Relaxed surfaces of SiO2 (P41212)

Miller indices refer to the conventional cell with roughly a = 5.0 Å, c = 6.9 Å. A slab's termination, or an adsorbate's site, needn't be the most stable one. Unless it was free, the lattice is the bulk crystal's, which may come from another functional.

A (310) slab (56 O and 28 Si atoms), relaxed in r2SCAN+rVV10 with the first 30 atoms held:
84
Lattice="6.7455 0 0 0 15.4861 0 0 0 24.9223" pbc="T T F"
Si 0 0.966 10.53
O 4.657 9.062 10.65
O 6.344 11.103 10.683
O 2.971 13.675 11.142
O 1.285 0.23 11.175
Si 3.373 8.326 11.295
O 5.461 0.891 11.506
Si 5.059 5.812 11.495
O 3.775 6.788 11.571
O 0.402 13.344 11.803
O 2.088 3.755 11.868
Si 1.686 14.32 11.878
Si 0 11.806 12.078
O 4.657 4.416 12.198
O 6.344 6.457 12.231
O 2.971 9.029 12.691
O 1.285 11.07 12.724
Si 3.373 3.68 12.844
Si 5.059 1.166 13.044
O 3.775 2.142 13.119
O 5.461 11.731 13.054
O 0.402 8.698 13.352
Si 1.686 9.674 13.427
O 2.088 14.595 13.416
Si 0 7.16 13.627
O 4.657 15.256 13.747
O 6.344 1.812 13.78
O 2.971 4.383 14.24
O 1.285 6.424 14.273
Si 3.373 14.52 14.393
O 0.814 12.075 7.079
O 6.235 14.138 7.332
O 6.403 4.724 7.585
O 1.855 15.103 7.665
O 4.206 0.641 7.763
Si 0.987 13.647 7.753
Si 0.407 10.726 7.868
Si 2.661 1.009 8.108
O 3.272 7.673 8.084
O 1.397 9.566 8.055
Si 5.211 14.96 8.294
O 5.655 10.539 8.377
O 0.598 7.078 8.693
Si 1.923 8.016 8.749
Si 0.066 5.53 8.864
O 4.282 13.818 8.935
O 1.703 13.029 9.085
O 6.306 0.183 9.219
O 2.497 2.122 9.282
O 1.429 4.745 9.546
Si 3.204 12.941 9.751
Si 5.049 10.446 9.936
O 3.747 11.44 9.903
O 5.614 5.516 10.014
Si 1.636 3.375 10.285
O 2.081 8.476 10.337
O 0.27 2.526 10.377
O 3.643 12.96 14.545
O 5.454 7.01 14.585
Si 5.009 12.112 14.637
O 2.242 9.97 14.909
O 0.375 4.046 15.019
Si 1.677 5.04 14.987
Si 6.577 2.545 15.172
O 4.801 10.742 15.376
O 5.87 13.365 15.64
O 2.933 15.304 15.703
O 5.076 2.457 15.837
O 0.909 1.668 15.987
Si 3.438 9.956 16.058
Si 5.296 7.47 16.173
O 3.97 8.408 16.229
O 2.282 4.947 16.545
Si 1.838 0.526 16.628
O 6.645 7.813 16.838
Si 6.034 14.477 16.814
O 4.769 5.92 16.868
Si 3.78 4.76 17.055
Si 4.36 1.839 17.169
O 0.833 14.845 17.159
O 5.228 0.384 17.258
O 3.031 10.762 17.337
O 2.863 1.348 17.59
O 4.187 3.411 17.843

A (320) slab (64 O and 32 Si atoms), relaxed in r2SCAN+rVV10 with the first 36 atoms held:
96
Lattice="6.7455 0 0 0 17.6569 0 0 0 24.4548" pbc="T T F"
Si 0 16.043 10.247
O 6.344 4.132 10.443
Si 3.373 12.48 10.407
O 2.088 1.429 10.804
Si 1.686 7.55 10.75
O 4.657 2.154 10.949
O 0.402 6.589 10.935
O 3.775 11.068 11.077
O 1.285 15.503 11.063
O 5.461 16.227 11.208
Si 5.059 10.107 11.262
Si 0 5.177 11.605
O 2.971 13.525 11.568
Si 3.373 1.614 11.765
O 6.344 10.923 11.802
Si 1.686 14.341 12.108
O 2.088 8.221 12.162
O 4.657 8.945 12.307
O 0.402 13.38 12.293
O 3.775 0.202 12.435
O 1.285 4.637 12.421
O 5.461 5.362 12.566
Si 5.059 16.898 12.62
O 2.971 2.659 12.927
Si 0 11.968 12.963
Si 3.373 8.405 13.123
O 6.344 0.057 13.16
Si 1.686 3.476 13.467
O 2.088 15.012 13.52
O 0.402 2.514 13.651
O 4.657 15.736 13.665
O 3.775 6.993 13.794
O 1.285 11.428 13.78
O 5.461 12.153 13.925
Si 5.059 6.032 13.978
O 2.971 9.45 14.285
O 0.68 3.573 6.338
O 2.628 11.743 6.959
O 5.91 13.108 7.325
O 5.082 17.508 7.306
O 0.59 13.163 7.576
O 3.332 8.814 7.734
Si 4.375 7.715 7.824
Si 0.746 3.277 7.888
O 3.948 6.154 7.92
O 5.981 7.994 7.933
Si 1.464 11.78 8.017
Si 4.005 16.699 7.988
O 0.397 10.54 8.143
O 3.989 15.073 8.061
O 1.591 1.935 8.332
O 5.963 2.88 8.467
O 1.58 4.635 8.532
Si 5.208 14.066 8.489
Si 6.694 9.177 8.843
O 2.83 17.298 8.898
Si 2.967 5.347 8.985
O 6.359 14.99 9.12
Si 1.7 0.729 9.373
O 2.049 12.169 9.523
O 3.85 4.156 9.605
O 4.641 13.051 9.613
O 0.376 17.497 9.645
O 1.222 8.675 9.721
Si 5.159 3.249 9.812
O 5.477 9.421 9.901
O 2.806 6.531 10.158
Si 6.688 1.149 14.373
Si 3.354 15.244 14.498
O 6.211 6.942 14.591
Si 1.519 10.239 14.848
O 2.073 4.049 14.904
O 4.544 4.863 15.059
O 0.289 9.274 15.109
O 3.754 13.781 15.168
O 1.036 0.473 15.293
Si 5.015 12.804 15.338
O 5.572 1.996 15.375
O 2.97 16.329 15.601
Si 6.245 8.013 15.806
Si 3.845 10.004 15.868
Si 5.402 3.451 16.047
Si 3.069 4.547 16.022
O 4.747 8.7 16.13
O 4.634 11.35 16.061
O 6.217 13.446 16.155
O 2.309 10.392 16.28
O 0.542 15.744 16.268
Si 1.648 16.997 16.346
O 6.605 4.363 16.576
O 3.978 3.487 16.857
O 2.261 5.635 16.861
O 0.121 7.196 17.02
Si 0.08 14.563 17.278
Si 0.661 5.615 17.554
O 1.929 17.579 17.757

A (310) slab (56 O and 28 Si atoms), relaxed in r2SCAN+rVV10 with the first 31 atoms held:
84
Lattice="6.7455 0 0 0 15.4861 0 0 0 24.3601" pbc="T T F"
O 2.088 3.755 10.33
O 0.402 13.344 10.265
Si 1.686 14.32 10.34
Si 0 11.806 10.54
O 4.657 4.416 10.66
O 6.344 6.457 10.693
O 2.971 9.029 11.153
O 1.285 11.07 11.186
Si 3.373 3.68 11.306
Si 5.059 1.166 11.506
O 5.461 11.731 11.516
O 3.775 2.142 11.581
O 0.402 8.698 11.814
Si 1.686 9.674 11.889
O 2.088 14.595 11.878
Si 0 7.16 12.089
O 6.344 1.812 12.242
O 4.657 15.256 12.209
O 2.971 4.383 12.701
O 1.285 6.424 12.734
Si 3.373 14.52 12.854
O 5.461 7.085 13.065
Si 5.059 12.006 13.054
O 3.775 12.982 13.129
O 0.402 4.053 13.362
Si 1.686 5.029 13.437
O 2.088 9.95 13.427
Si 0 2.514 13.637
O 4.657 10.61 13.757
O 6.344 12.652 13.79
O 2.971 15.223 14.25
O 4.499 0.56 5.431
Si 4.738 15.374 6.769
O 0.558 7.133 7.145
O 6.269 9.549 7.278
O 3.879 14.158 7.339
Si 0.863 8.712 7.556
O 6.065 0.182 7.653
O 1.888 12.136 7.672
Si 0.323 5.743 7.889
O 1.465 4.716 8.001
O 4.468 11.765 8
Si 3.191 12.877 8.118
O 3.199 2.569 8.183
Si 5.278 10.446 8.312
O 5.607 5.563 8.449
O 0.458 2.441 8.677
Si 1.923 3.189 8.767
Si 6.691 0.932 8.939
O 1.794 8.523 8.87
O 4.319 9.249 8.858
O 6.412 10.805 9.362
O 1.236 0.175 9.589
O 2.962 13.57 9.647
Si 3.242 8.415 9.678
O 3.782 6.879 9.848
O 5.473 0.881 10.003
Si 5.021 5.819 9.975
O 5.341 2.699 14.444
Si 3.399 9.874 14.412
O 1.093 1.567 14.467
Si 5.211 7.282 14.688
O 4.06 8.491 14.865
O 1.991 5.077 14.968
Si 1.604 0.24 15.165
O 0.546 14.546 15.212
O 4.458 6.032 15.312
O 6.693 7.439 15.328
Si 6.357 13.268 15.292
O 2.767 10.854 15.625
O 4.904 13.937 15.807
Si 4.03 15.347 15.9
Si 3.146 5.399 16.025
Si 5.109 2.935 16.083
Si 1.265 10.675 16.148
O 4.772 1.179 16.24
O 0.31 11.989 16.152
O 3.763 3.9 16.419
O 2.514 0.006 16.51
O 0.959 9.265 16.681
O 2.287 6.647 16.765
Si 0.776 7.395 16.806
O 6.413 3.214 16.854
O 6.658 7.19 18.052
